Relaxed structures: P4/mmm FeNi(101) on R-3 Y6WO12(10-11)

4 cells of FeNi(101) on 1 of Y6WO12(10-11), with [1-2-1] along [1-10-1]; the film is strained by −2.5% and −3.4% in the plane and +3.3% along its normal. The learned potential PET-MAD placed the film on the substrate, for up to three pairs of terminations. DFT then relaxed up to 6 Å on each side of the interface, with the rest of the substrate held and the rest of the film rigid, and the same atoms of each slab alone.

The interface (24 Fe, 24 Ni, 36 O, 3 W and 18 Y atoms), relaxed in r2SCAN+rVV10:
105
Lattice="6.4185 0 0 -0.9668 6.3453 0 0 0 44.8" pbc="T T F"
O 4.346 0.908 7.245
O 0.567 2.704 7.36
Y 2.611 1.9 7.63
O 3.005 4.144 8.108
Y 0.797 4.567 8.278
O 1.366 0.31 8.555
Y 5.761 1.414 8.702
O 5.439 3.817 9.472
O 3.285 2.219 9.793
W 3.622 4.142 9.898
O 3.789 6.002 10.074
O 1.663 4.468 10.345
Y 2.201 0.444 10.777
O 0.281 1.538 10.87
Y 0.053 3.515 11.808
O 4.097 3.985 11.756
Y 5.477 0.178 12.286
O 0.095 5.676 12.407
O 3.373 0.828 12.552
O 5.596 2.142 13.404
O 1.489 3.639 13.549
Y 3.493 2.792 13.67
Y 1.546 5.776 14.141
O 3.923 5.354 14.254
O 2.241 1.416 14.997
Y 0.318 2.59 15.206
O -0.076 4.934 15.641
O 4.267 3.307 15.901
W 4.485 5.22 16.1
O 5.669 0.787 16.3
O 2.627 5.505 16.56
Y 3.2 1.505 16.994
O 1.277 2.679 17.204
O 5.047 5.086 17.947
Y 1.006 4.664 18.059
Y 0.025 1.303 18.53
O 2.029 0.456 18.651
O 4.34 1.953 18.797
O 0.145 3.267 19.648
O 2.462 4.734 19.785
Y 4.464 3.912 19.904
Y 3.464 0.536 20.38
O 5.812 0.133 20.471
O 3.236 2.528 21.302
Y 1.27 3.752 21.457
O 0.81 6.045 21.689
O 5.213 4.424 22.181
W 5.409 6.316 22.328
O 0.072 1.98 22.544
O 4.544 0.214 22.815
Y 4.212 2.605 23.2
O 2.262 3.782 23.482
O -0.231 6.315 24.04
Y 1.911 5.646 24.541
Y 1.082 2.188 24.608
O 3.15 1.534 24.792
O 0.474 4.065 25.61
Fe 3.476 2.046 26.701
Ni 5.781 2.892 27.004
Fe -0.216 5.298 27.014
Ni 3.903 4.506 27.136
Fe 5.321 0.547 27.168
Fe 1.694 3.698 27.182
Ni 1.21 1.274 27.289
Ni 2.093 6.093 27.329
Fe 4.479 3.21 29.087
Ni 4.038 0.869 29.24
Fe -0.102 1.677 29.232
Ni 2.225 2.437 29.2
Ni 0.346 4.038 29.173
Ni 4.93 5.614 29.182
Fe 1.742 0.052 29.308
Fe 2.658 4.812 29.282
Ni 0.382 0.343 31.303
Fe 2.681 1.14 31.339
Ni 4.965 1.94 31.281
Fe 0.841 2.723 31.29
Ni 3.13 3.51 31.285
Fe 5.4 4.303 31.28
Ni 1.267 5.092 31.312
Fe 3.561 5.903 31.311
Fe 5.419 0.593 33.373
Ni 1.287 1.386 33.373
Fe 3.573 2.179 33.373
Ni 5.859 2.972 33.373
Fe 1.726 3.765 33.373
Ni 4.013 4.559 33.373
Fe -0.12 5.352 33.373
Ni 2.166 6.145 33.373
Fe 1.755 0.063 35.48
Ni 4.041 0.856 35.48
Fe -0.092 1.649 35.48
Ni 2.194 2.442 35.48
Fe 4.48 3.236 35.48
Ni 0.348 4.029 35.48
Fe 2.634 4.822 35.48
Ni 4.92 5.615 35.48
Ni 0.376 0.326 37.587
Fe 2.662 1.119 37.587
Ni 4.948 1.912 37.587
Fe 0.816 2.705 37.587
Ni 3.102 3.499 37.587
Fe 5.388 4.292 37.587
Ni 1.255 5.085 37.587
Fe 3.542 5.878 37.587

The slab of R-3 Y6WO12(10-11) alone (36 O, 3 W and 18 Y atoms), relaxed in r2SCAN+rVV10:
57
Lattice="6.4185 0 0 -0.9668 6.3453 0 0 0 30.72" pbc="T T F"
O 4.346 0.908 6.5
O 0.567 2.704 6.616
Y 2.611 1.9 6.886
O 3.005 4.144 7.364
Y 0.797 4.567 7.533
O 1.366 0.31 7.811
Y 5.761 1.414 7.957
O 5.439 3.817 8.727
O 3.285 2.219 9.048
W 3.622 4.142 9.153
O 3.789 6.002 9.33
O 1.663 4.468 9.6
Y 2.201 0.444 10.033
O 0.281 1.538 10.125
O 4.097 3.985 11.011
Y 0.053 3.515 11.063
Y 5.477 0.178 11.541
O 0.095 5.676 11.662
O 3.373 0.828 11.808
O 5.596 2.142 12.659
O 1.489 3.639 12.805
Y 3.493 2.792 12.926
Y 1.546 5.776 13.397
O 3.923 5.354 13.509
O 2.241 1.416 14.252
Y 0.318 2.59 14.462
O -0.076 4.934 14.896
O 4.267 3.307 15.156
W 4.485 5.22 15.356
O 5.669 0.787 15.555
O 2.627 5.505 15.816
Y 3.2 1.505 16.25
O 1.277 2.679 16.459
O 5.047 5.086 17.203
Y 1.006 4.664 17.315
Y 0.025 1.303 17.786
O 2.029 0.456 17.907
O 4.34 1.953 18.052
O 0.145 3.267 18.904
O 2.459 4.752 19.049
Y 4.456 3.898 19.19
Y 3.468 0.568 19.643
O 5.836 0.106 19.703
O 3.234 2.543 20.592
Y 1.311 3.652 20.685
O 0.894 5.972 21.118
O 5.203 4.428 21.38
W 5.352 6.293 21.56
O 0.239 1.868 21.661
O 4.504 0.248 21.988
Y 4.163 2.676 22.751
O 2.15 3.775 22.893
Y 1.751 5.865 23.198
O -0.456 6.299 23.357
Y 0.906 2.191 23.837
O 2.956 1.39 24.091
O 5.587 3.192 24.185

The strained slab of P4/mmm FeNi(101) alone (24 Fe and 24 Ni atoms), relaxed in r2SCAN+rVV10:
48
Lattice="6.4185 0 0 -0.9668 6.3453 0 0 0 24" pbc="T T F"
Fe 4.93 0.236 6.785
Fe 3.083 1.823 6.785
Fe 1.237 3.409 6.785
Fe -0.609 4.995 6.785
Ni 0.805 1.038 6.905
Ni 5.377 2.624 6.905
Ni 3.531 4.211 6.905
Ni 1.684 5.797 6.905
Ni 3.659 0.625 8.867
Fe 5.939 1.412 8.948
Ni 1.813 2.212 8.867
Fe 4.093 2.998 8.948
Ni -0.033 3.798 8.867
Fe 2.247 4.585 8.948
Ni 4.539 5.384 8.867
Fe 0.401 6.171 8.948
Ni 6.405 0.086 10.989
Fe 2.278 0.885 10.987
Ni 4.558 1.672 10.989
Fe 0.432 2.472 10.987
Ni 2.712 3.258 10.989
Fe 5.004 4.058 10.987
Ni 0.866 4.845 10.989
Fe 3.157 5.644 10.987
Fe 5.01 0.33 13.053
Ni 0.877 1.123 13.053
Fe 3.163 1.917 13.053
Ni 5.449 2.71 13.053
Fe 1.317 3.503 13.053
Ni 3.603 4.296 13.053
Fe -0.529 5.089 13.053
Ni 1.757 5.882 13.053
Ni 3.631 0.593 15.16
Fe 5.917 1.387 15.16
Ni 1.785 2.18 15.16
Fe 4.071 2.973 15.16
Ni -0.062 3.766 15.16
Fe 2.224 4.559 15.16
Ni 4.511 5.352 15.16
Fe 0.378 6.146 15.16
Ni 6.385 0.064 17.267
Fe 2.253 0.857 17.267
Ni 4.539 1.65 17.267
Fe 0.406 2.443 17.267
Ni 2.692 3.236 17.267
Fe 4.978 4.029 17.267
Ni 0.846 4.822 17.267
Fe 3.132 5.616 17.267

The interface (24 Fe, 24 Ni, 36 O, 3 W and 18 Y atoms), relaxed in r2SCAN+rVV10:
105
Lattice="6.4185 0 0 -0.9668 6.3453 0 0 0 44.8" pbc="T T F"
O 3.315 2.957 7.299
Y 5.414 2.535 7.424
O 5.459 4.581 7.876
Y 3.364 5.119 7.925
O 1.437 6.046 8.01
O 4.743 0.945 8.752
Y 2.533 1.624 9.005
O 0.517 2.553 8.999
Y 0.474 4.734 9.531
O 2.845 4.269 9.82
O 1.267 0.323 10.489
Y 5.773 1.453 10.693
O 5.351 3.812 11.118
O 3.323 2.181 11.359
W 3.497 4.072 11.63
O 3.741 6.007 11.798
O 1.683 4.374 12.152
Y 2.234 0.38 12.492
O 0.31 1.553 12.701
O 4.08 3.96 13.445
Y 0.039 3.539 13.557
Y 5.477 0.178 14.028
O 0.095 5.676 14.149
O 3.373 0.828 14.295
O 5.596 2.142 15.146
O 1.489 3.639 15.291
Y 3.493 2.792 15.413
Y 1.546 5.776 15.884
O 3.923 5.354 15.996
O 2.241 1.416 16.739
Y 0.318 2.59 16.948
O -0.076 4.934 17.383
O 4.267 3.307 17.643
W 4.485 5.22 17.843
O 5.669 0.787 18.042
O 2.627 5.505 18.302
Y 3.2 1.505 18.737
O 1.277 2.679 18.946
O 5.047 5.086 19.689
Y 1.006 4.664 19.802
Y 0.023 1.326 20.292
O 2.014 0.458 20.381
O 4.334 1.96 20.536
O 0.175 3.264 21.43
Y 4.443 3.96 21.589
O 2.409 4.78 21.565
Y 3.437 0.564 22.131
O 5.736 0.044 22.191
O 3.175 2.597 22.955
Y 1.269 3.742 23.293
O 0.841 6.065 23.6
O 5.31 4.381 23.704
W 0.033 0.016 23.986
O 0.193 1.851 24.059
O 4.496 0.348 24.449
Y 4.437 2.642 24.685
O 2.284 3.177 25.498
Fe 4.497 0.14 26.396
Fe 0.787 3.366 26.835
Fe 5.439 4.948 26.79
Fe 2.607 1.764 26.886
Ni 3.148 4.194 26.964
Ni 1.266 5.775 26.97
Ni 0.315 0.948 27.054
Ni 4.945 2.511 27.23
Ni 3.392 0.697 28.849
Ni 4.223 5.45 28.839
Ni 1.475 2.255 28.987
Ni -0.361 3.839 28.995
Fe 1.918 4.648 29.027
Fe 3.731 3.086 29.126
Fe 0.116 6.201 29.055
Fe 5.639 1.434 29.154
Ni 6.115 0.148 31.105
Fe 1.995 0.961 31.092
Ni 4.258 1.746 31.112
Fe 0.138 2.554 31.146
Ni 2.406 3.34 31.113
Fe 4.71 4.147 31.11
Ni 0.576 4.923 31.095
Fe 2.867 5.724 31.072
Fe 4.706 0.397 33.176
Ni 0.574 1.191 33.176
Fe 2.86 1.984 33.176
Ni 5.146 2.777 33.176
Fe 1.014 3.57 33.176
Ni 3.3 4.363 33.176
Fe 5.586 5.156 33.176
Ni 1.453 5.949 33.176
Ni 3.328 0.66 35.283
Fe 5.614 1.454 35.283
Ni 1.481 2.247 35.283
Fe 3.768 3.04 35.283
Ni -0.365 3.833 35.283
Fe 1.921 4.626 35.283
Ni 4.207 5.419 35.283
Fe 0.075 6.213 35.283
Ni 6.082 0.131 37.39
Fe 1.949 0.924 37.39
Ni 4.235 1.717 37.39
Fe 0.103 2.51 37.39
Ni 2.389 3.303 37.39
Fe 4.675 4.096 37.39
Ni 0.543 4.889 37.39
Fe 2.829 5.683 37.39

The slab of R-3 Y6WO12(10-11) alone (36 O, 3 W and 18 Y atoms), relaxed in r2SCAN+rVV10:
57
Lattice="6.4185 0 0 -0.9668 6.3453 0 0 0 32" pbc="T T F"
O 3.315 2.957 6.987
Y 5.414 2.535 7.112
O 5.459 4.581 7.564
Y 3.364 5.119 7.613
O 1.437 6.046 7.698
O 4.743 0.945 8.44
Y 2.533 1.624 8.693
O 0.517 2.553 8.688
Y 0.474 4.734 9.219
O 2.845 4.269 9.508
O 1.267 0.323 10.177
Y 5.773 1.453 10.381
O 5.351 3.812 10.806
O 3.323 2.181 11.047
W 3.497 4.072 11.318
O 3.741 6.007 11.486
O 1.683 4.374 11.84
Y 2.234 0.38 12.18
O 0.31 1.553 12.389
O 4.08 3.96 13.133
Y 0.039 3.539 13.245
Y 5.477 0.178 13.716
O 0.095 5.676 13.837
O 3.373 0.828 13.983
O 5.596 2.142 14.834
O 1.489 3.639 14.979
Y 3.493 2.792 15.101
Y 1.546 5.776 15.572
O 3.923 5.354 15.684
O 2.241 1.416 16.427
Y 0.318 2.59 16.636
O -0.076 4.934 17.071
O 4.267 3.307 17.331
W 4.485 5.22 17.531
O 5.669 0.787 17.73
O 2.627 5.505 17.99
Y 3.2 1.505 18.425
O 1.277 2.679 18.634
O 5.047 5.086 19.377
Y 1.006 4.664 19.489
Y 0.003 1.39 19.951
O 1.976 0.462 20.063
O 4.306 1.98 20.22
O 0.189 3.3 21.095
O 2.465 4.786 21.298
Y 4.507 3.929 21.37
Y 3.331 0.588 21.762
O 5.675 0.086 21.856
O 3.42 2.527 22.747
Y 1.412 3.821 23.177
O 0.896 6.139 23.383
W 0.004 0.126 23.529
O 0.316 1.92 23.588
O 5.366 4.477 23.611
Y 4.306 2.764 24.645
O 5.088 0.365 24.712
O 2.53 3.63 24.993

The interface (24 Fe, 24 Ni, 36 O, 3 W and 18 Y atoms), relaxed in r2SCAN+rVV10:
105
Lattice="6.4185 0 0 -0.9668 6.3453 0 0 0 44.8" pbc="T T F"
O 5.461 5.698 6.921
O 3.87 2.606 7.199
Y 4.643 0.213 7.299
O 2.247 1.038 8.332
O 2.632 4.826 8.321
W 2.546 2.84 8.395
O 0.691 3.163 8.532
Y 0.167 5.489 8.743
O 5.541 0.441 9.183
O 3.304 2.874 10.067
Y 5.649 2.377 10.17
O 5.543 4.525 10.621
Y 3.497 5.376 10.57
O 1.397 6.01 10.837
O 4.669 0.988 11.713
O 0.583 2.51 11.866
Y 2.553 1.578 11.98
Y 0.579 4.65 12.443
O 2.956 4.229 12.555
O 1.274 0.291 13.298
Y 5.769 1.464 13.508
O 5.376 3.809 13.942
O 3.3 2.182 14.202
W 3.518 4.095 14.402
O 3.735 6.007 14.601
O 1.66 4.38 14.862
Y 2.234 0.38 15.296
O 0.31 1.553 15.505
O 4.08 3.96 16.249
Y 0.039 3.539 16.361
Y 5.477 0.178 16.832
O 0.095 5.676 16.953
O 3.373 0.828 17.099
O 5.596 2.142 17.95
O 1.489 3.639 18.095
Y 3.493 2.792 18.217
Y 1.546 5.776 18.688
O 3.923 5.354 18.8
O 2.241 1.416 19.543
Y 0.321 2.577 19.729
O -0.114 4.918 20.189
O 4.21 3.325 20.511
W 4.445 5.235 20.673
O 5.607 0.824 20.863
O 2.577 5.543 21.035
Y 3.183 1.495 21.556
O 1.264 2.613 21.709
Y 0.949 4.612 22.525
O 4.989 5.158 22.509
Y 0.007 1.371 23.053
O 1.913 0.398 23.183
O 4.26 1.802 23.536
O 2.603 4.685 23.937
O 0.08 3.291 24.036
Y 4.512 3.884 24.479
Y 3.367 0.239 24.782
O 4.521 6.008 25.679
Fe -0.499 5.758 27.079
Fe 5.094 0.984 27.231
Fe 1.357 4.131 27.192
Ni 3.635 4.919 27.264
Ni 2.724 0.173 27.447
Ni 0.97 1.796 27.381
Fe 3.25 2.537 27.384
Ni 5.512 3.345 27.369
Ni 0.093 4.527 29.293
Ni 4.656 6.09 29.293
Fe 1.453 0.536 29.43
Ni 3.769 1.31 29.413
Fe 6.041 2.123 29.408
Ni 1.913 2.914 29.39
Fe 4.21 3.717 29.407
Fe 2.382 5.27 29.396
Fe 5.13 4.775 31.444
Fe 4.253 0.008 31.476
Ni 0.105 0.803 31.459
Fe 2.402 1.605 31.494
Ni 4.684 2.394 31.467
Fe 0.548 3.196 31.466
Ni 2.835 3.976 31.463
Ni 0.992 5.563 31.453
Ni 2.847 0.256 33.537
Fe 5.134 1.049 33.537
Ni 1.001 1.842 33.537
Fe 3.287 2.635 33.537
Ni 5.573 3.428 33.537
Fe 1.441 4.222 33.537
Ni 3.727 5.015 33.537
Fe -0.405 5.808 33.537
Fe 1.469 0.519 35.643
Ni 3.755 1.312 35.643
Fe 6.041 2.105 35.643
Ni 1.909 2.898 35.643
Fe 4.195 3.692 35.643
Ni 0.062 4.485 35.643
Fe 2.348 5.278 35.643
Ni 4.635 6.071 35.643
Ni 0.091 0.782 37.75
Fe 2.377 1.575 37.75
Ni 4.663 2.368 37.75
Fe 0.53 3.162 37.75
Ni 2.816 3.955 37.75
Fe 5.102 4.748 37.75
Ni 0.97 5.541 37.75
Fe 3.256 6.334 37.75

The slab of R-3 Y6WO12(10-11) alone (36 O, 3 W and 18 Y atoms), relaxed in r2SCAN+rVV10:
57
Lattice="6.4185 0 0 -0.9668 6.3453 0 0 0 32" pbc="T T F"
O 5.461 5.698 6.984
O 3.87 2.606 7.262
Y 4.643 0.213 7.362
O 2.247 1.038 8.395
O 2.632 4.826 8.385
W 2.546 2.84 8.458
O 0.691 3.163 8.595
Y 0.167 5.489 8.806
O 5.541 0.441 9.246
O 3.304 2.874 10.13
Y 5.649 2.377 10.233
Y 3.497 5.376 10.633
O 5.543 4.525 10.684
O 1.397 6.01 10.9
O 4.669 0.988 11.776
O 0.583 2.51 11.929
Y 2.553 1.578 12.043
Y 0.579 4.65 12.506
O 2.956 4.229 12.618
O 1.274 0.291 13.361
Y 5.769 1.464 13.571
O 5.376 3.809 14.005
O 3.3 2.182 14.265
W 3.518 4.095 14.465
O 3.735 6.007 14.665
O 1.66 4.38 14.925
Y 2.234 0.38 15.359
O 0.31 1.553 15.569
O 4.08 3.96 16.312
Y 0.039 3.539 16.424
Y 5.477 0.178 16.895
O 0.095 5.676 17.016
O 3.373 0.828 17.162
O 5.596 2.142 18.013
O 1.489 3.639 18.159
Y 3.493 2.792 18.28
Y 1.546 5.776 18.751
O 3.923 5.354 18.863
O 2.241 1.416 19.606
Y 0.311 2.589 19.835
O -0.102 4.941 20.154
O 4.256 3.309 20.524
W 4.502 5.24 20.672
O 5.639 0.789 20.962
O 2.647 5.497 21.194
Y 3.198 1.505 21.615
O 1.281 2.639 21.831
O 5.17 5.05 22.491
Y 1.104 4.58 22.779
O 2.042 0.417 23.305
Y 0.022 1.339 23.308
O 4.239 2.022 23.549
O 0.154 3.26 24.316
Y 4.639 4.186 24.366
O 2.545 4.737 24.422
Y 3.558 0.431 24.876
O 5.653 0.003 25.015
